Relaxed structures from a DFT study of interstitial H in amorphous In-Ga oxide (In:Ga = 1:1)

They can include metastable forms and reference structures, such as a clean host or a free molecule. Learned potentials proposed many of the starting structures, and made any amorphous part.

A periodic cell (Ga36HIn36O108, charge +1), relaxed in r2SCAN:
181
Lattice="13.2056 0 0 0 13.2056 0 0 0 13.2056" pbc="T T T"
Ga 1.974 6.387 0.23
Ga 12.567 8.546 0.406
In 10.492 4.595 0.515
In 1 3.274 0.625
O 6.394 8.441 0.57
O 4.435 3.233 0.829
O 7.189 3.351 0.771
Ga 5.843 4.553 0.86
O 9.103 6.356 0.856
O 3.04 7.64 0.97
Ga 2.431 9.386 1.031
In 6.549 12.757 1.028
O 9.716 2.556 1.152
O 4.525 0.127 1.532
O 1.682 5.094 1.494
O 11.807 11.216 1.541
O 1.687 11.857 1.452
O 0.656 9.275 1.55
In 11.322 1.345 1.654
Ga 7.494 9.461 1.681
O 2.124 1.872 1.849
O 9.31 9.216 1.801
O 7.736 11.276 1.818
Ga 3.973 1.864 2.02
O 5.416 5.86 2.048
Ga 9.976 7.48 2.048
O 11.758 7.932 1.962
In 4.883 7.95 2.062
O 3.788 9.911 2.145
In 9.791 11.256 2.338
O 12.86 2.739 2.38
O 10.744 5.189 2.483
Ga 0.169 11.615 2.466
In 8.14 2.525 2.554
O 6.963 0.851 2.717
In 3.624 11.856 2.702
O 10.05 0.124 2.764
O 12.862 0.145 2.998
O 6.503 8.911 3.124
Ga 0.868 1.533 3.169
Ga 12.985 8.67 3.242
O 7.172 4.258 3.353
In 2.318 5.794 3.427
In 12.044 4.2 3.733
O 9.291 7.2 3.745
O 3.816 7.257 3.744
O 4.452 1.86 3.825
Ga 5.655 5.262 3.801
O 0.886 7.357 3.832
In 8.968 5.154 3.925
O 0.226 10.469 3.95
O 9.607 3.112 4.025
O 3.927 4.55 4.074
Ga 5.9 0.711 4.21
O 2.228 12.359 4.171
O 5.009 12.261 4.396
In 11.173 0.001 4.51
O 10.387 11.125 4.502
O 0.793 4.734 4.595
O 1.617 1.839 4.786
O 6.482 6.615 4.83
Ga 7.064 8.372 4.753
O 11.788 8.65 4.839
O 12.009 2.467 5.067
O 11.474 5.66 5.221
Ga 4.131 3.177 5.322
Ga 10.14 7.803 5.28
O 7.569 11.792 5.319
Ga 2.684 0.47 5.44
Ga 1.559 11.048 5.431
O 8.629 9.004 5.492
Ga 10.203 2.47 5.628
In 0.077 6.662 5.608
In 3.965 8.083 5.579
Ga 11.995 10.46 5.587
O 6.746 1.301 5.74
Ga 5.825 11.16 5.67
O 9.67 0.71 5.796
O 5.748 9.298 5.772
O 12.532 12.368 5.771
O 5.774 3.883 5.891
O 8.789 5.357 5.948
O 2.852 9.804 5.947
Ga 9.074 10.75 5.88
In 0.667 3.239 6.098
O 3.811 1.56 6.376
O 2.174 6.9 6.433
Ga 8.023 0.15 6.479
In 6.87 5.693 6.713
O 0.343 10.275 6.685
O 2.118 12.451 6.742
O 2.922 3.9 6.778
O 4.796 6.636 7.032
O 10.403 7.381 7.021
O 10.673 10.38 7.042
Ga 6.623 2.734 7.147
In 10.53 5.207 7.111
O 10.199 3.125 7.294
Ga 3.249 5.656 7.364
O 5.466 11.709 7.415
O 13.132 7.703 7.515
O 0.436 1.848 7.603
O 12.923 4.657 7.575
In 1.697 8.947 7.6
O 8.605 11.779 7.55
In 13.044 13.089 7.637
O 7.797 1.32 8.056
Ga 3.403 2.359 8.102
O 7.331 4.223 8.121
O 7.377 7.269 8.064
In 3.55 12.059 8.238
In 11.37 8.676 8.322
O 11.031 0.073 8.441
O 5.215 2.687 8.434
O 3.495 8.752 8.641
Ga 10.251 11.623 8.612
In 5.471 7.991 8.68
In 0.564 6.161 8.777
In 9.745 1.79 8.869
In 7.017 11.292 8.915
O 3.483 0.73 9.143
O 2.559 5.726 9.072
O 10.166 5.778 9.068
In 13.024 3.158 9.173
Ga 8.764 7.035 9.227
O 0.918 12.385 9.269
O 2.13 2.978 9.39
O 9.726 8.545 9.584
O 11.575 10.544 9.565
In 6.048 1.434 9.844
O 1.061 9.468 9.771
O 6.317 9.577 9.758
O 10.998 3.268 9.886
O 5.34 6.327 9.901
In 6.457 4.613 10.004
O 12.67 7.473 10.127
Ga 0.075 11.004 10.147
O 3.717 11.252 10.115
O 8.954 11.439 10.098
H 0.089 8.255 10.233
O 6.333 12.684 10.242
In 1.77 0.956 10.411
O 13.065 1.607 10.544
O 0.422 4.898 10.535
O 7.3 2.858 10.645
Ga 2.49 4.433 10.596
Ga 9.994 4.838 10.642
In 3.01 9.382 10.626
O 8.221 5.916 10.729
O 9.629 1.062 10.911
O 4.405 4.079 10.951
In 9.915 9.698 11.298
Ga 12.664 6.168 11.519
Ga 4.545 6.413 11.548
In 4.561 12.53 11.536
Ga 8.92 12.682 11.536
O 4.485 8.291 11.607
In 11.416 2.052 11.71
O 5.025 1.353 11.751
O 2.772 5.93 11.851
O 10.963 5.868 11.929
In 6.171 9.555 11.892
O 0.043 11.663 11.902
O 9.638 3.68 12.035
O 8.157 8.833 11.96
O 2.202 3.026 12.1
O 2.583 13.167 12.052
Ga 4.055 2.797 12.243
O 11.697 9.514 12.396
In 8.152 2.341 12.456
O 9.915 11.492 12.549
O 5.977 5.707 12.572
In 7.768 6.898 12.614
O 2.399 10.144 12.551
O 7.812 0.316 12.773
O 5.645 11.34 12.837
Ga 1.654 11.825 12.808
O 0.316 7.066 12.881
Ga 11.698 11.714 12.945
O 11.746 0.432 13.083
O 12.281 3.472 13.056

A periodic cell (Ga36HIn36O108, charge +1), relaxed in HSE06:
181
Lattice="13.2056 0 0 0 13.2056 0 0 0 13.2056" pbc="T T T"
Ga 1.99 6.388 0.241
Ga 12.568 8.533 0.412
In 10.509 4.598 0.515
In 1.007 3.289 0.641
O 6.393 8.466 0.567
O 4.461 3.219 0.825
O 7.201 3.392 0.768
O 9.14 6.382 0.839
Ga 5.835 4.57 0.856
O 3.056 7.655 0.951
Ga 2.431 9.393 1.021
In 6.554 12.771 1.001
O 9.698 2.553 1.159
O 1.678 11.848 1.445
O 4.536 0.125 1.545
O 1.7 5.104 1.512
O 11.801 11.216 1.534
O 0.661 9.256 1.553
In 11.314 1.365 1.656
Ga 7.483 9.481 1.683
O 9.295 9.231 1.83
O 7.743 11.293 1.791
O 2.13 1.886 1.861
Ga 3.98 1.863 2.022
O 11.755 7.936 1.97
O 5.402 5.869 2.052
Ga 9.973 7.504 2.053
In 4.877 7.958 2.063
O 3.792 9.925 2.123
O 12.858 2.727 2.386
In 9.791 11.256 2.351
O 10.748 5.143 2.49
Ga 0.166 11.606 2.464
In 8.12 2.559 2.553
O 6.969 0.872 2.692
In 3.634 11.855 2.701
O 10.084 0.11 2.756
O 12.871 0.134 3.002
O 6.508 8.892 3.114
Ga 0.867 1.524 3.165
O 7.187 4.299 3.348
Ga 12.989 8.659 3.251
In 2.321 5.79 3.449
In 12.066 4.199 3.736
O 9.321 7.18 3.75
O 3.792 7.278 3.739
O 4.479 1.883 3.815
Ga 5.663 5.279 3.799
O 0.859 7.327 3.85
In 8.991 5.146 3.946
O 0.232 10.462 3.944
O 9.566 3.102 4.042
O 3.943 4.573 4.11
Ga 5.912 0.715 4.194
O 2.257 12.335 4.184
O 5.045 12.255 4.359
O 10.387 11.123 4.499
In 11.179 13.191 4.503
O 0.803 4.713 4.602
O 1.584 1.812 4.796
Ga 7.05 8.373 4.755
O 11.778 8.662 4.833
O 6.46 6.623 4.854
O 12.003 2.478 5.057
O 11.494 5.621 5.245
Ga 4.155 3.175 5.332
Ga 10.137 7.827 5.278
O 7.59 11.789 5.314
Ga 1.576 11.024 5.433
Ga 2.655 0.46 5.456
O 8.621 9.005 5.48
Ga 10.206 2.465 5.622
In 0.081 6.633 5.629
In 3.969 8.066 5.583
Ga 12.001 10.455 5.588
Ga 5.845 11.164 5.642
O 6.745 1.277 5.74
O 5.734 9.308 5.739
O 9.688 0.704 5.784
O 12.518 12.361 5.779
O 5.797 3.863 5.908
Ga 9.079 10.746 5.877
O 8.77 5.36 5.958
O 2.841 9.761 5.951
In 0.65 3.224 6.101
O 3.792 1.558 6.359
O 2.167 6.879 6.439
Ga 8.041 0.154 6.471
In 6.86 5.688 6.73
O 0.348 10.258 6.669
O 2.135 12.418 6.745
O 2.947 3.892 6.793
O 4.787 6.644 7.046
O 10.414 7.376 7.005
O 10.669 10.372 7.037
In 10.505 5.21 7.107
Ga 6.628 2.718 7.169
O 10.202 3.131 7.282
Ga 3.249 5.648 7.37
O 5.484 11.688 7.387
O 13.132 7.694 7.522
O 8.598 11.771 7.547
O 0.409 1.847 7.608
O 12.962 4.65 7.587
In 1.691 8.939 7.599
In 13.006 13.099 7.631
O 7.84 1.342 8.039
Ga 3.4 2.353 8.102
O 7.359 7.26 8.088
O 7.279 4.232 8.154
In 3.605 12.072 8.205
In 11.356 8.666 8.313
O 11.011 0.063 8.432
O 5.218 2.61 8.431
Ga 10.233 11.616 8.612
In 5.457 7.988 8.703
O 3.475 8.727 8.653
In 0.583 6.157 8.778
In 9.777 1.794 8.857
In 7.014 11.298 8.908
O 3.41 0.714 9.1
O 2.564 5.721 9.077
O 10.127 5.76 9.057
In 13.055 3.171 9.188
Ga 8.747 7.028 9.248
O 0.823 12.39 9.27
O 2.138 2.974 9.405
O 9.735 8.523 9.592
O 11.545 10.528 9.56
O 6.302 9.594 9.748
O 1.048 9.475 9.769
In 6.066 1.464 9.894
O 11.017 3.271 9.878
O 5.35 6.342 9.932
In 6.464 4.637 10.043
O 12.699 7.466 10.12
Ga 0.039 10.989 10.149
O 3.675 11.263 10.079
O 8.932 11.457 10.094
H 0.102 8.256 10.214
O 6.25 12.697 10.163
In 1.736 0.903 10.364
O 0.437 4.908 10.536
O 13.08 1.638 10.565
Ga 2.506 4.434 10.605
Ga 10.016 4.835 10.643
In 2.996 9.402 10.612
O 7.286 2.883 10.7
O 8.23 5.922 10.758
O 9.656 1.075 10.898
O 4.419 4.067 10.949
In 9.917 9.688 11.297
Ga 12.688 6.179 11.516
In 4.533 12.524 11.499
Ga 8.952 12.702 11.527
Ga 4.548 6.459 11.568
O 4.482 8.33 11.591
O 4.981 1.338 11.738
In 11.429 2.069 11.709
O 10.996 5.843 11.921
O 2.794 5.937 11.864
O 8.149 8.836 11.946
In 6.173 9.569 11.884
O 0.021 11.639 11.912
O 9.667 3.675 12.039
O 2.554 13.15 12.016
O 2.21 3.083 12.138
Ga 4.048 2.801 12.244
O 11.673 9.457 12.395
In 8.178 2.36 12.486
O 2.391 10.147 12.542
O 9.937 11.494 12.512
O 5.976 5.745 12.59
In 7.776 6.915 12.627
O 7.806 0.332 12.734
O 5.657 11.369 12.789
Ga 1.639 11.819 12.804
O 0.324 7.051 12.898
Ga 11.693 11.751 12.957
O 11.729 0.454 13.09
O 12.283 3.453 13.087

A periodic cell (Ga36HIn36O108, charge +1), relaxed in r2SCAN:
181
Lattice="13.2056 0 0 0 13.2056 0 0 0 13.2056" pbc="T T T"
O 12.208 3.339 0.012
Ga 1.956 6.352 0.182
In 10.498 4.639 0.523
In 1.003 3.233 0.601
O 6.373 8.423 0.554
O 4.392 3.257 0.815
O 7.12 3.29 0.771
Ga 5.829 4.549 0.831
Ga 12.18 9.242 0.799
O 9.099 6.391 0.872
In 6.55 12.769 1.009
O 9.643 2.592 1.144
O 2.96 7.578 1.061
Ga 2.384 9.328 1.078
O 11.835 11.069 1.365
O 1.727 11.813 1.399
O 4.542 0.131 1.531
O 1.549 5.111 1.45
In 11.329 1.519 1.643
Ga 7.508 9.448 1.625
O 0.621 9.373 1.691
O 2.14 1.845 1.838
O 9.341 9.241 1.806
O 7.729 11.268 1.782
Ga 3.984 1.871 2.011
O 5.411 5.857 2.019
Ga 9.96 7.474 2.103
In 4.885 7.945 2.053
O 11.727 8.021 2.086
O 3.792 9.892 2.103
O 12.914 2.706 2.441
In 9.725 11.281 2.43
O 10.773 5.208 2.493
Ga 0.255 11.518 2.467
In 8.086 2.545 2.565
O 10.176 0.106 2.676
O 7.003 0.808 2.734
In 3.65 11.837 2.681
O 12.909 0.047 2.928
O 6.544 8.892 3.089
Ga 0.905 1.442 3.155
O 7.188 4.292 3.347
In 2.322 5.797 3.401
Ga 12.98 8.611 3.421
In 12.075 4.182 3.74
O 3.829 7.251 3.729
O 4.489 1.871 3.806
Ga 5.653 5.281 3.777
O 9.284 7.201 3.793
O 0.846 7.263 3.918
O 9.616 3.095 3.996
In 9 5.144 3.951
O 0.21 10.458 4.008
O 3.937 4.543 4.051
Ga 5.911 0.697 4.213
O 2.241 12.301 4.154
O 4.995 12.261 4.405
In 11.255 0.048 4.482
O 10.377 11.169 4.51
O 0.838 4.647 4.569
Ga 7.078 8.365 4.735
O 1.628 1.749 4.783
O 6.482 6.613 4.822
O 11.742 8.705 4.9
O 12.001 2.368 5.027
O 11.494 5.614 5.21
Ga 4.151 3.176 5.317
Ga 10.138 7.822 5.331
O 7.562 11.78 5.297
Ga 2.731 0.407 5.429
O 8.624 9.011 5.507
Ga 1.562 11.014 5.459
Ga 10.2 2.447 5.607
In 3.984 8.034 5.591
Ga 11.996 10.481 5.649
O 9.671 0.685 5.736
O 6.763 1.285 5.737
In 0.162 6.455 5.745
O 5.749 9.286 5.739
Ga 5.826 11.145 5.668
O 12.537 12.373 5.794
O 5.801 3.853 5.885
O 2.837 9.75 5.926
Ga 9.071 10.754 5.886
O 8.801 5.323 5.966
In 0.722 3.185 6.086
O 3.846 1.522 6.349
O 2.252 6.851 6.362
Ga 8.045 0.141 6.465
In 6.867 5.658 6.7
O 0.343 10.277 6.735
O 2.147 12.415 6.745
O 2.945 3.86 6.764
O 4.817 6.573 7.037
Ga 6.655 2.711 7.148
In 10.566 5.186 7.108
O 10.425 7.359 7.05
O 10.667 10.372 7.067
O 10.231 3.103 7.269
Ga 3.232 5.625 7.383
O 5.46 11.678 7.418
O 12.985 4.711 7.509
O 0 7.627 7.514
O 8.591 11.774 7.537
O 0.432 1.838 7.594
In 1.704 8.883 7.59
In 13.051 13.084 7.666
O 7.835 1.311 8.049
O 7.394 7.253 8.014
Ga 3.466 2.264 8.086
O 7.352 4.201 8.127
In 3.53 11.964 8.265
O 11.027 0.06 8.432
O 5.255 2.63 8.425
In 11.437 8.614 8.381
In 5.506 7.961 8.647
O 3.568 8.758 8.566
Ga 10.257 11.606 8.58
In 9.776 1.795 8.857
In 6.99 11.28 8.907
In 0.454 6.177 9.028
In 13.088 3.169 9.149
O 2.535 5.762 9.068
O 10.14 5.757 9.051
O 3.549 0.634 9.165
Ga 8.767 7.031 9.186
O 0.919 12.392 9.307
O 2.235 2.881 9.356
O 9.678 8.562 9.556
O 11.55 10.539 9.609
O 1.179 9.537 9.664
O 11.028 3.293 9.848
O 6.38 9.529 9.757
In 6.071 1.419 9.862
O 5.389 6.31 9.885
In 6.531 4.622 10.018
O 12.434 7.544 9.973
Ga 0.09 10.95 10.092
O 3.858 11.159 10.131
O 8.937 11.46 10.063
O 6.443 12.683 10.305
In 1.807 0.984 10.437
O 13.061 1.562 10.5
Ga 2.436 4.413 10.53
O 0.519 4.693 10.488
Ga 10.103 4.88 10.646
In 3.047 9.311 10.567
O 7.298 2.849 10.686
O 8.254 5.968 10.741
O 9.661 1.086 10.919
O 4.387 4.1 10.951
In 9.831 9.773 11.21
Ga 4.55 6.33 11.508
In 4.572 12.524 11.52
Ga 8.869 12.714 11.473
In 11.453 2.147 11.65
O 4.477 8.23 11.612
O 4.997 1.341 11.743
Ga 12.056 7.276 11.683
O 2.779 5.887 11.851
In 6.132 9.546 11.876
O 9.673 3.727 12.021
O 11.049 5.849 11.993
O 13.153 11.404 11.958
O 2.544 13.011 11.996
O 2.187 2.89 12.086
O 8.153 8.922 12.055
Ga 4.046 2.807 12.224
H 0.933 8.203 12.318
O 11.426 8.887 12.399
O 10.01 11.537 12.443
In 8.203 2.364 12.48
O 6.009 5.685 12.547
O 2.245 9.932 12.53
In 7.773 6.931 12.603
O 0.494 7.421 12.703
O 7.854 0.322 12.79
O 5.625 11.33 12.846
Ga 1.629 11.677 12.76
Ga 11.685 12.039 12.897
O 11.881 0.595 13.1

A periodic cell (Ga36HIn36O108, charge +1), relaxed in HSE06:
181
Lattice="13.2056 0 0 0 13.2056 0 0 0 13.2056" pbc="T T T"
O 12.225 3.346 0.015
Ga 1.98 6.355 0.191
In 10.524 4.649 0.524
In 1.014 3.254 0.612
O 6.372 8.451 0.557
O 4.426 3.238 0.81
O 7.149 3.345 0.766
Ga 5.822 4.565 0.831
Ga 12.185 9.244 0.8
O 9.13 6.418 0.867
O 2.986 7.603 1.023
In 6.554 12.79 0.98
O 9.64 2.59 1.15
Ga 2.388 9.344 1.068
O 11.852 11.065 1.36
O 1.728 11.784 1.388
O 4.553 0.127 1.543
O 1.575 5.123 1.465
In 11.321 1.524 1.635
Ga 7.481 9.478 1.643
O 0.628 9.335 1.686
O 2.147 1.864 1.847
O 9.311 9.27 1.834
O 7.721 11.295 1.776
Ga 3.991 1.868 2.011
O 5.401 5.863 2.031
Ga 9.942 7.514 2.107
In 4.875 7.946 2.055
O 11.71 8.039 2.086
O 3.802 9.905 2.082
O 12.907 2.687 2.432
O 10.783 5.15 2.5
In 9.707 11.294 2.453
Ga 0.264 11.511 2.469
In 8.077 2.581 2.562
O 10.214 0.091 2.671
O 7.004 0.843 2.707
In 3.67 11.833 2.683
O 12.931 0.031 2.937
Ga 0.904 1.44 3.148
O 6.535 8.88 3.092
O 7.21 4.33 3.348
In 2.314 5.789 3.435
Ga 12.977 8.597 3.425
In 12.088 4.153 3.748
O 3.785 7.277 3.718
O 4.509 1.886 3.799
Ga 5.666 5.286 3.78
O 9.315 7.185 3.799
O 0.795 7.218 3.935
O 9.58 3.088 4.019
In 9.031 5.139 3.971
O 0.23 10.444 3.997
O 3.95 4.562 4.08
Ga 5.925 0.703 4.198
O 2.273 12.277 4.16
O 5.034 12.255 4.371
In 11.271 0.047 4.478
O 10.368 11.176 4.508
O 0.841 4.612 4.572
Ga 7.049 8.369 4.747
O 1.602 1.723 4.788
O 6.445 6.625 4.846
O 11.72 8.73 4.881
O 11.99 2.334 5.004
O 11.505 5.537 5.242
Ga 4.169 3.172 5.324
Ga 10.125 7.858 5.331
O 7.577 11.778 5.302
Ga 2.707 0.396 5.437
O 8.607 9.016 5.498
Ga 1.576 10.986 5.454
Ga 10.205 2.433 5.604
In 3.977 8.01 5.592
Ga 5.84 11.149 5.649
O 9.685 0.674 5.729
O 6.762 1.265 5.739
O 5.724 9.295 5.721
Ga 11.996 10.477 5.656
In 0.154 6.412 5.772
O 12.521 12.363 5.803
O 5.817 3.836 5.897
O 2.824 9.707 5.934
Ga 9.074 10.756 5.887
O 8.77 5.34 5.972
In 0.736 3.174 6.096
O 3.825 1.518 6.335
O 2.248 6.815 6.349
Ga 8.059 0.147 6.464
In 6.846 5.659 6.718
O 0.345 10.26 6.713
O 2.164 12.38 6.738
O 2.962 3.848 6.775
O 10.455 7.354 7.027
In 10.516 5.191 7.107
O 4.806 6.577 7.052
O 10.655 10.366 7.064
Ga 6.657 2.7 7.165
O 10.237 3.109 7.258
Ga 3.227 5.616 7.387
O 5.474 11.662 7.397
O 13.047 4.706 7.514
O 0.009 7.616 7.517
O 8.582 11.77 7.544
O 0.403 1.841 7.596
In 1.694 8.88 7.592
In 13.008 13.099 7.658
O 7.877 1.339 8.031
O 7.373 7.251 8.038
Ga 3.466 2.253 8.087
O 7.295 4.214 8.154
In 3.574 11.976 8.229
O 11.007 0.05 8.428
O 5.26 2.556 8.422
In 11.426 8.584 8.391
O 3.545 8.726 8.579
Ga 10.242 11.594 8.581
In 5.488 7.96 8.667
In 9.806 1.801 8.849
In 6.988 11.286 8.902
O 10.087 5.743 9.046
In 0.481 6.174 9.027
O 3.481 0.618 9.127
O 2.546 5.755 9.075
In 13.116 3.184 9.159
Ga 8.73 7.027 9.226
O 0.836 12.4 9.294
O 2.241 2.872 9.367
O 9.676 8.543 9.568
O 11.528 10.518 9.601
O 1.167 9.542 9.659
O 6.358 9.55 9.749
O 11.048 3.302 9.843
In 6.093 1.448 9.908
O 5.399 6.328 9.917
O 12.427 7.511 9.961
In 6.519 4.634 10.052
Ga 0.065 10.941 10.085
O 3.813 11.174 10.098
O 8.927 11.473 10.075
O 6.364 12.693 10.234
In 1.779 0.938 10.388
O 13.073 1.589 10.51
Ga 2.453 4.406 10.543
O 0.539 4.703 10.483
Ga 10.123 4.881 10.649
In 3.035 9.333 10.551
O 7.297 2.872 10.728
O 8.246 5.972 10.776
O 9.691 1.102 10.909
O 4.411 4.075 10.938
In 9.826 9.768 11.208
Ga 4.555 6.384 11.529
In 4.552 12.519 11.483
Ga 8.927 12.733 11.479
O 4.475 8.274 11.595
O 4.97 1.326 11.736
In 11.472 2.165 11.65
Ga 12.074 7.276 11.681
O 2.815 5.876 11.871
In 6.137 9.56 11.872
O 13.15 11.414 11.948
O 9.705 3.727 12.028
O 11.066 5.849 11.99
O 8.144 8.915 12.032
O 2.525 13.005 11.966
O 2.197 2.945 12.114
Ga 4.045 2.806 12.222
H 0.95 8.202 12.337
O 11.438 8.883 12.396
O 10.034 11.532 12.427
In 8.229 2.386 12.502
O 2.233 9.935 12.516
O 6 5.727 12.571
In 7.777 6.943 12.625
O 0.517 7.403 12.681
Ga 1.625 11.675 12.749
O 7.853 0.34 12.751
O 5.642 11.359 12.803
Ga 11.699 12.04 12.907
O 11.85 0.6 13.098

A periodic cell (Ga36HIn36O108, charge +1), relaxed in r2SCAN:
181
Lattice="13.2056 0 0 0 13.2056 0 0 0 13.2056" pbc="T T T"
O 12.214 3.339 0.016
Ga 1.833 6.441 0.177
In 10.508 4.641 0.501
In 1.004 3.268 0.634
O 6.391 8.44 0.565
Ga 12.54 8.796 0.618
O 4.397 3.246 0.821
O 7.121 3.263 0.76
Ga 5.841 4.533 0.835
O 9.117 6.397 0.872
O 2.978 7.578 1.047
Ga 2.465 9.336 1.047
In 6.547 12.75 0.984
O 9.647 2.543 1.12
O 4.536 0.122 1.49
O 1.584 5.128 1.454
O 11.848 11.086 1.472
O 1.718 11.909 1.463
In 11.341 1.495 1.67
O 0.711 9.426 1.684
Ga 7.524 9.456 1.651
O 7.778 11.277 1.721
O 9.339 9.227 1.824
O 2.143 1.866 1.86
Ga 3.989 1.857 2.013
O 5.427 5.856 2.005
Ga 10.007 7.491 2.083
In 4.906 7.939 2.052
O 11.782 8.02 2.109
O 3.837 9.903 2.121
In 9.812 11.241 2.393
O 12.906 2.735 2.452
O 10.755 5.192 2.478
Ga 0.216 11.53 2.474
In 8.098 2.522 2.551
O 10.159 0.102 2.711
O 6.995 0.801 2.7
In 3.65 11.851 2.69
O 12.906 0.081 2.99
O 6.569 8.886 3.108
Ga 0.898 1.478 3.17
O 7.158 4.26 3.321
In 2.342 5.8 3.378
Ga 13.017 8.668 3.412
In 12.089 4.259 3.737
O 3.9 7.202 3.739
O 4.485 1.827 3.816
Ga 5.64 5.283 3.762
O 9.305 7.189 3.769
In 8.953 5.142 3.92
O 0.927 7.335 3.879
O 9.587 3.089 3.989
O 3.942 4.514 4.044
O 0.258 10.486 4.036
Ga 5.93 0.674 4.197
O 2.3 12.335 4.211
O 5.109 12.187 4.306
In 11.241 0.004 4.508
O 10.455 11.132 4.516
O 0.834 4.715 4.588
Ga 7.167 8.305 4.72
O 1.615 1.818 4.798
O 6.55 6.56 4.806
O 11.826 8.685 4.936
O 12.001 2.515 5.057
O 11.498 5.758 5.186
Ga 4.163 3.161 5.318
Ga 10.237 7.723 5.305
O 7.678 11.74 5.26
Ga 2.668 0.473 5.469
O 8.705 8.957 5.505
Ga 1.639 11.04 5.493
Ga 5.945 11.065 5.534
Ga 10.192 2.469 5.599
In 4.009 8.041 5.578
O 6.765 1.23 5.748
In 0.19 6.572 5.695
O 5.817 9.227 5.714
Ga 12.065 10.49 5.663
O 9.694 0.697 5.766
O 12.555 12.409 5.844
O 5.814 3.819 5.895
O 8.833 5.304 5.949
Ga 9.152 10.693 5.882
O 2.902 9.767 5.965
In 0.663 3.227 6.098
O 3.855 1.52 6.38
O 2.272 6.882 6.355
Ga 8.067 0.099 6.461
In 6.893 5.634 6.7
O 2.956 3.875 6.775
O 0.407 10.33 6.759
O 2.189 12.451 6.802
O 4.831 6.572 7.027
In 10.599 5.185 7.103
O 10.422 7.349 7.067
O 10.736 10.371 7.091
Ga 6.643 2.679 7.166
O 10.213 3.106 7.272
O 5.625 11.628 7.282
Ga 3.233 5.651 7.379
O 12.927 4.723 7.512
O 0.02 7.682 7.498
O 8.637 11.733 7.542
O 0.443 1.852 7.614
In 1.733 8.933 7.633
In 13.112 13.072 7.73
O 7.37 7.241 8.028
O 7.832 1.265 8.076
Ga 3.424 2.364 8.098
O 7.356 4.175 8.128
In 3.869 12.234 8.103
O 5.239 2.627 8.445
In 11.413 8.613 8.379
O 11.051 0.052 8.466
Ga 10.272 11.607 8.602
In 5.482 7.935 8.665
O 3.53 8.689 8.669
In 9.791 1.781 8.851
In 7.06 11.238 8.9
O 10.1 5.736 9.036
In 0.443 6.204 8.983
O 3.398 0.727 9.135
O 2.515 5.793 9.056
In 13.054 3.206 9.154
Ga 8.768 7.036 9.176
O 2.199 2.979 9.381
O 9.61 8.617 9.505
O 0.859 12.365 9.45
O 1.109 9.497 9.731
O 11.485 10.536 9.689
O 6.186 9.611 9.759
In 6.083 1.423 9.885
O 11.004 3.286 9.852
O 5.369 6.295 9.905
O 12.365 7.498 9.931
O 5.868 12.612 9.887
In 6.551 4.636 10.016
O 3.373 11.273 9.989
H 2.45 11.629 9.952
O 8.873 11.51 10.113
Ga 0.023 10.906 10.195
In 1.774 1.1 10.492
O 13.024 1.59 10.488
O 0.47 4.753 10.489
Ga 2.384 4.487 10.553
Ga 10.084 4.867 10.634
In 2.949 9.185 10.642
O 7.288 2.847 10.696
O 8.239 5.964 10.732
O 9.688 1.09 10.944
O 4.343 4.159 11.007
In 9.861 9.724 11.238
Ga 4.52 6.275 11.536
In 4.471 12.526 11.516
O 4.462 8.198 11.64
Ga 9.013 12.704 11.554
O 4.951 1.344 11.717
In 11.448 2.144 11.678
Ga 12.121 7.198 11.663
O 2.701 5.954 11.851
In 6.118 9.507 11.89
O 9.654 3.719 12.022
O 11.012 5.831 11.961
O 8.127 8.883 11.977
O 2.501 13.053 11.998
O 2.159 2.879 12.101
O 13.177 11.323 12.062
Ga 4.023 2.82 12.235
O 11.41 8.815 12.386
In 8.213 2.342 12.482
O 10.055 11.485 12.485
O 6.018 5.676 12.555
In 7.786 6.913 12.605
O 2.478 10.105 12.562
O 7.755 0.29 12.651
O 5.632 11.356 12.735
Ga 1.629 11.729 12.841
O 0.304 7.381 12.911
Ga 11.725 11.96 13.026
O 11.858 0.552 13.115
